Relaxed surfaces of Th6K6BaF30 (R-3)

Miller indices refer to the conventional cell with roughly a = 15.2 Å, c = 10.4 Å. A slab's termination, or an adsorbate's site, needn't be the most stable one. Unless it was free, the lattice is the bulk crystal's, which may come from another functional.

A (10-11) slab (2 Ba, 60 F, 12 K and 12 Th atoms), relaxed in r2SCAN with the first 51 atoms held:
86
Lattice="9.4991 0 0 -2.8693 9.0554 0 0 0 33.4221" pbc="T T F"
F 3.811 2.892 12.2
F -0.164 7.721 12.338
Th 3.658 8.103 12.301
F 6.862 4.126 12.408
F 6.793 1.334 12.921
F -0.232 4.929 12.851
Th 2.972 0.952 12.958
F 2.819 6.163 13.059
F 1.361 2.572 13.584
Th 8.491 2.798 13.63
F 1.9 8.706 13.868
F 7.147 6.381 13.958
K 4.711 4.513 14.099
F 4.541 7.851 14.465
F 3.736 2.065 14.84
K 0.881 6.345 14.879
F -0.829 9.019 14.913
F 6.786 3.138 15.05
F 8.848 1.221 15.361
F -0.081 3.893 15.448
Th 6.64 8.001 15.585
K 5.782 0.835 16.088
F 2.92 4.955 16.063
F 5.534 5.942 16.253
F -1.263 6.718 16.506
Ba 1.88 2.568 16.711
F 2.155 7.474 16.916
F 4.857 8.25 17.169
K 7.477 4.301 17.334
F 0.841 0.181 17.359
Th 3.751 6.191 17.837
F 3.842 1.243 17.974
F 4.412 3.915 18.061
F 6.474 1.999 18.372
F 1.72 5.173 18.51
K 0.01 7.847 18.543
F 0.025 3.071 18.582
F 5.85 6.341 18.957
K 8.548 0.623 19.323
F 3.243 7.811 19.464
F -1.009 5.485 19.554
Th 4.769 2.338 19.792
F 2.4 2.565 19.838
F -1.928 8.028 20.363
F 6.466 3.802 20.501
Th 0.788 4.184 20.464
F 3.993 0.207 20.571
F 6.398 1.01 21.014
Th 6.733 6.089 21.121
F 1.055 6.471 21.084
F -0.05 2.244 21.223
F 0.49 0.353 7.589
K -0.912 4.66 8.04
F 7.798 2.272 8.611
F 0.987 3.09 8.936
Th 0.023 1.152 9.506
F 6.78 5.043 9.859
F -2.231 7.997 10.149
F -0.144 5.791 10.162
K 5.898 2.588 10.441
F 7.613 0.232 10.529
F 2.961 7.031 10.546
F 1.915 1.308 10.916
K 1.982 4.624 11.033
F -0.58 2.602 11.33
F 4.716 0.429 11.445
Th -1.821 6.203 11.551
F 5.405 6.597 11.941
F 5.081 7.689 21.715
Th 2.722 7.934 21.781
F -1.003 4.779 22.013
F 4.248 2.359 22.12
K 1.89 0.616 22.275
F 1.666 3.863 22.627
K 7.495 2.494 22.999
F -2.146 7.313 23.025
F 5.795 5.137 23.123
F 1.124 8.468 23.227
F 3.163 6.349 23.469
Th 3.752 4.002 23.683
F 3.788 8.989 23.669
F 5.449 2.804 24.525
F 2.732 2.279 24.625
Ba 5.461 7.346 24.715
K 4.56 0.59 25.419
F 4.29 5.224 25.522

A (11-20) slab (2 Ba, 60 F, 12 K and 12 Th atoms), relaxed in r2SCAN with the first 42 atoms held:
86
Lattice="9.4991 0 0 3.7606 9.645 0 0 0 31.8092" pbc="T T F"
F 8.848 2.963 12.493
F 9.524 6.674 12.643
Th 10.288 8.86 12.703
F 4.769 0.862 13.027
F 6.466 8.688 13.046
K 5.782 3.372 13.207
F 2.041 1.913 13.319
F 6.474 5.925 13.439
F 11.899 7.467 13.741
F 3.842 5.186 13.866
Th 4.769 7.308 13.908
F 7.41 0.912 14.07
F 10.34 4.1 14.437
Th 9.509 1.94 14.539
F 9.449 8.469 14.749
F 4.278 9.346 15.044
K 8.548 5.997 15.11
F 7.726 3.413 15.172
K 3.75 0.46 15.565
F 5.024 2.786 15.694
F 6.398 7.635 15.682
F 1.606 2.036 16.115
F 3.993 6.832 16.127
K 2.88 4.362 16.245
F 8.403 1.409 16.637
K 11.341 8.47 16.7
F 6.112 5.122 16.765
F 10.44 5.999 17.06
Th 6.62 2.882 17.27
F 5.789 0.723 17.372
F 8.719 3.91 17.739
Th 5.622 7.16 17.901
F 6.549 9.281 17.943
F 7.991 7 18.068
F 3.916 8.543 18.371
F 4.589 2.91 18.49
K 0.848 1.451 18.602
F 1.86 3.96 18.782
F 3.924 5.78 18.763
Th 9.602 5.608 19.106
F 10.365 7.793 19.166
F 7.281 1.86 19.316
F 12.058 7.354 7.82
K 10.303 5.353 8.118
F 8.668 3.099 8.206
F 5.335 6.32 8.904
F 8.972 0.284 9.102
K 4.668 3.728 9.177
F 3.883 1.281 9.456
Th 3.738 7.686 9.648
F 2.826 5.468 9.736
F 5.819 8.747 10.065
Th 8.586 2.31 10.257
F 9.397 4.557 10.368
F 1.404 2.311 10.465
F 6.796 3.668 10.548
F 11.242 7.656 10.855
K 7.383 6.3 10.963
F 6.858 0.99 11.128
F 8.479 8.752 11.157
Th 3.017 0.793 11.403
F 3.773 3 11.554
F 4.43 6.633 11.649
Ba 11.373 4.812 12.123
Ba 4.756 0.01 19.686
F 5.96 7.834 20.16
F 2.857 1.823 20.255
Th 3.613 4.029 20.406
F 9.271 3.832 20.681
F 11.41 5.716 20.652
K 12.507 8.167 20.846
F 8.648 6.811 20.955
F 9.333 1.154 21.261
F 5.225 2.511 21.345
F 6.733 0.265 21.441
Th 7.543 2.512 21.552
F 4.572 5.721 21.744
F 7.565 8.999 22.073
Th 6.652 6.781 22.162
F 2.747 3.542 22.353
K 1.962 1.095 22.632
F 7.157 4.539 22.707
F 5.055 8.148 22.905
F 7.461 1.723 23.603
K 9.587 9.114 23.691
F 7.832 7.113 23.989

A (10-11) slab (2 Ba, 60 F, 12 K and 12 Th atoms), relaxed in r2SCAN with the first 51 atoms held:
86
Lattice="9.4991 0 0 -2.8693 9.0554 0 0 0 33.3979" pbc="T T F"
F 3.811 2.892 12.175
F -0.164 7.721 12.313
Th 3.658 8.103 12.276
F 6.862 4.126 12.384
F -0.232 4.929 12.827
Th 2.972 0.952 12.934
F 6.793 1.334 12.897
F 2.819 6.163 13.035
F 1.361 2.572 13.56
Th 8.491 2.798 13.606
F 1.9 8.706 13.844
F 7.147 6.381 13.934
K 4.711 4.513 14.075
F 4.541 7.851 14.441
F 3.736 2.065 14.815
K 0.881 6.345 14.855
F -0.829 9.019 14.888
F 6.786 3.138 15.026
F 8.848 1.221 15.337
F -0.081 3.893 15.424
Th 6.64 8.001 15.561
F 2.92 4.955 16.039
K 5.782 0.835 16.063
F 5.534 5.942 16.229
F -1.263 6.718 16.481
Ba 1.88 2.568 16.687
F 2.155 7.474 16.892
F 4.857 8.25 17.145
F 0.841 0.181 17.334
K 7.477 4.301 17.31
Th 3.751 6.191 17.813
F 3.842 1.243 17.95
F 4.412 3.915 18.037
F 6.474 1.999 18.347
F 1.72 5.173 18.485
K 0.01 7.847 18.519
F 0.025 3.071 18.558
F 5.85 6.341 18.933
K 8.548 0.623 19.298
F 3.243 7.811 19.44
F -1.009 5.485 19.53
Th 4.769 2.338 19.768
F 2.4 2.565 19.814
F -1.928 8.028 20.339
Th 0.788 4.184 20.44
F 3.993 0.207 20.547
F 6.466 3.802 20.477
F 6.398 1.01 20.99
Th 6.733 6.089 21.097
F 1.055 6.471 21.06
F -0.05 2.244 21.198
K -0.826 4.431 8.175
F 8.033 1.955 8.481
F 1.053 2.82 8.915
F 6.815 5 9.839
F -2.223 7.901 9.812
Th 0.039 1.066 9.895
F -0.142 5.807 10.159
F 7.464 0.252 10.431
K 5.867 2.583 10.448
F 2.962 7.019 10.512
F 2.16 1.25 10.746
K 1.991 4.661 11.073
F -0.642 2.806 11.192
F 4.736 0.419 11.422
Th -1.839 6.231 11.545
F 5.374 6.528 11.853
F 5.086 7.71 21.786
Th 2.684 7.952 21.76
F -0.995 4.744 21.969
F 4.232 2.396 22.116
K 1.708 0.659 22.432
F 1.729 3.867 22.586
F -2.004 7.214 22.95
K 7.705 2.366 23.132
F 5.808 5.211 23.112
F 1.021 8.436 23.17
F 3.114 6.374 23.445
Th 3.808 4.085 23.674
F 3.6 9.019 23.674
F -0.172 0.704 24.341
F 5.514 2.863 24.516
Ba 5.553 7.565 24.532
F 2.788 2.483 24.811
K 4.504 0.664 25.22
F 4.316 5.331 25.509

A (21-31) slab (3 Ba, 90 F, 18 K and 18 Th atoms), relaxed in r2SCAN:
129
Lattice="9.4991 0 0 -0.8913 16.3723 0 0 0 29.0985" pbc="T T F"
F 1.248 1.224 7.983
F 8.699 4.67 7.971
F 5.131 8.37 7.956
K 7.445 9.55 8.051
F 4.502 1.091 8.15
F 7.694 1.969 8.198
F 2.902 10.928 8.623
K 5.008 13.01 8.567
Th 2.021 16.196 8.739
F 1.931 4.159 8.91
Th -0.101 2.933 9.062
F 7.965 13.307 9.082
F 6 15.486 9.076
K 6.608 5.77 9.217
F 2.728 14.077 9.17
F 8.394 7.661 9.385
F 5.588 10.637 9.391
F 3.533 6.755 9.585
Th 3.875 9.103 9.633
F 4.632 4.156 9.713
F 1.526 8.896 9.679
F 0.349 15.084 9.926
Ba 0.928 12.195 10.095
F 9.136 0.906 10.349
K 5.864 1.912 10.316
F 8.702 10.219 10.256
F 7.842 3.697 10.474
Th 7.502 14.99 10.586
F 3.712 0.138 10.759
Th 2.932 4.9 10.903
F 0.831 6.068 10.9
F 5.659 8.316 10.919
F 5.793 13.592 11.022
F 1.078 3.313 11.157
Th -0.051 8.201 11.268
F 3.589 10.786 11.261
F 8.578 13.236 11.668
F 7.662 6.613 11.808
K 6.63 11.293 11.791
F 5.944 16.283 11.929
F 3.706 3.084 12.089
F 4.874 5.613 12.081
F 0.865 10.146 12.367
F 2.041 12.629 12.412
K 3.817 14.626 12.383
K 1.873 1.164 12.539
F 7.673 9.039 12.651
F 8.351 15.798 12.733
K 8.655 4.338 12.859
Th 5.877 7.45 13.14
F 6.688 2.397 13.16
F 2.285 5.093 13.232
F 0.227 7.441 13.511
Th 2.882 10.719 13.513
F 4.646 12.329 13.463
F 5.011 9.601 13.618
F 9.308 1.99 13.911
F 1.858 15.502 13.971
Th 7.607 0.537 14.129
F 6.599 5.486 14.145
K -0.04 13.68 14.062
F 6.248 14.568 14.089
F 7.341 12.01 14.265
F 5.243 0.389 14.355
Ba 4.75 3.588 14.549
F 4.257 6.787 14.743
F 1.267 11.538 14.834
F 2.9 1.691 14.954
Th 1.892 6.639 14.969
F 2.36 8.981 15.009
K 8.648 9.868 15.036
F 6.75 8.047 15.127
F 0.191 5.187 15.188
F 3.597 13.948 15.48
F 3.962 11.22 15.636
Th 5.726 12.83 15.586
F 8.381 16.107 15.587
F 7.214 2.083 15.867
F 2.811 4.779 15.938
Th 2.731 16.099 15.958
K 0.844 2.838 16.24
F 0.257 7.75 16.365
F 0.934 14.509 16.447
K 7.626 6.012 16.56
K 4.791 8.922 16.715
F 6.567 10.919 16.686
F 7.743 13.403 16.731
F 4.625 1.563 17.018
F 5.793 4.092 17.009
F 2.664 7.265 17.169
F 1.837 0.563 17.29
K 1.978 12.256 17.307
F 0.029 10.312 17.43
F 5.019 12.762 17.837
Th 8.658 15.348 17.831
F 8.421 3.863 17.941
F 2.814 9.957 18.077
F 8.668 1.108 18.198
Th 6.567 2.276 18.195
F 2.949 15.232 18.179
F 5.787 7.038 18.339
Th 1.106 8.558 18.512
F 1.657 3.48 18.625
F 0.363 6.27 18.75
K 3.635 5.264 18.783
F -0.094 13.329 18.842
Ba 7.68 11.353 19.004
F 8.259 8.464 19.172
F 4.867 3.02 19.385
F 7.082 14.652 19.419
F 5.967 0.421 19.514
Th 4.733 14.446 19.466
F 3.02 12.912 19.708
F 0.214 15.887 19.713
K 2.892 1.406 19.881
F 5.88 9.472 19.928
Th 0.101 4.243 20.036
F 2.607 8.063 20.022
F 0.643 10.242 20.017
F 7.568 3.017 20.188
Th 6.587 7.352 20.36
K 3.599 10.538 20.532
F 5.705 12.621 20.476
F 1.805 5.207 20.901
F 4.997 6.085 20.948
K 1.162 13.998 21.048
F 0.8 2.506 21.127
F 8.251 5.952 21.115
F 3.476 15.178 21.142

A (02-21) slab (2 Ba, 60 F, 12 K and 12 Th atoms), relaxed in r2SCAN with the first 33 atoms held:
86
Lattice="11.223 0 0 -0.7544 11.1976 0 0 0 28.1411" pbc="T T F"
F 6.628 9.238 12.037
Th 8.806 10.239 11.965
F -0.233 9.376 12.082
F 1.781 7.52 12.34
F 2.206 0.672 12.482
F 7.95 5.515 12.514
K 10.497 6.391 12.615
F 3.16 3.295 12.664
Th 0.845 2.587 12.885
F 3.83 10.576 13.158
Th 1.77 9.702 13.335
F 8.344 0.408 13.488
F 5.786 6.954 13.465
F 0.937 4.658 13.746
K 3.335 5.821 13.774
F 8.616 8.862 13.902
F 10.047 2.807 14.102
F 7.35 2.839 14.243
K 4.798 1.849 14.27
K 5.67 9.349 14.627
F 3.119 8.358 14.653
F 0.421 8.391 14.795
F 1.852 2.336 14.995
K 7.133 5.377 15.123
F 9.531 6.54 15.15
F 4.683 4.244 15.431
F 2.125 10.79 15.409
Th 8.699 1.496 15.562
F 6.638 0.622 15.738
Th 9.624 8.611 16.012
F 7.309 7.902 16.232
K -0.028 4.807 16.282
F 8.262 10.526 16.415
F 2.215 6.376 8.092
F 3.125 3.548 8.452
K 9.361 7.813 8.801
F 0.933 8.858 8.759
K 0.692 4.242 8.937
F 6.105 3.111 9.495
F 6.843 8.185 9.462
K 1.449 0.052 9.742
F 3.856 1.038 9.728
F 7.793 5.573 9.919
F 9.538 10.131 9.851
Th 2.124 7.435 9.97
F 0.082 6.51 10.093
Th 4.063 3.155 10.389
F 1.67 2.574 10.629
F 4.382 7.591 10.562
F 2.645 5.263 10.659
K 4.946 10.739 10.71
F 8.156 0.491 10.847
F 2.407 9.596 10.98
Th 6.619 6.925 11.293
F 5.332 4.941 11.39
F 8.788 7.912 11.362
Ba 7.929 3.069 11.526
F 10.591 3.788 11.536
F 10.736 1.069 11.628
F 5.512 2.03 11.823
F 2.516 5.782 16.416
F 8.678 3.67 16.616
F 5.288 6.346 16.617
F 10.773 1.951 16.704
Th 1.687 1.04 17.017
F 3.823 2.027 17.053
F -0.092 7.37 17.233
Ba 2.341 8.345 17.171
F -0.12 10.077 17.184
F 6.061 3.198 17.341
F 4.929 9.024 17.435
Th 4.06 4.494 17.502
F 1.951 3.457 17.824
F 8.243 1.488 17.961
F 8.145 5.919 18.067
F 2.372 10.805 18.106
K 5.67 0.427 18.248
F 8.631 8.557 18.24
Th 6.385 7.486 18.34
F 3.907 6.641 18.661
Th 7.717 3.747 18.871
F 0.74 0.978 18.978
K 8.965 10.9 19.296
F 6.422 8.973 19.914
F 6.516 2.3 19.973
F 9.11 4.089 20.438
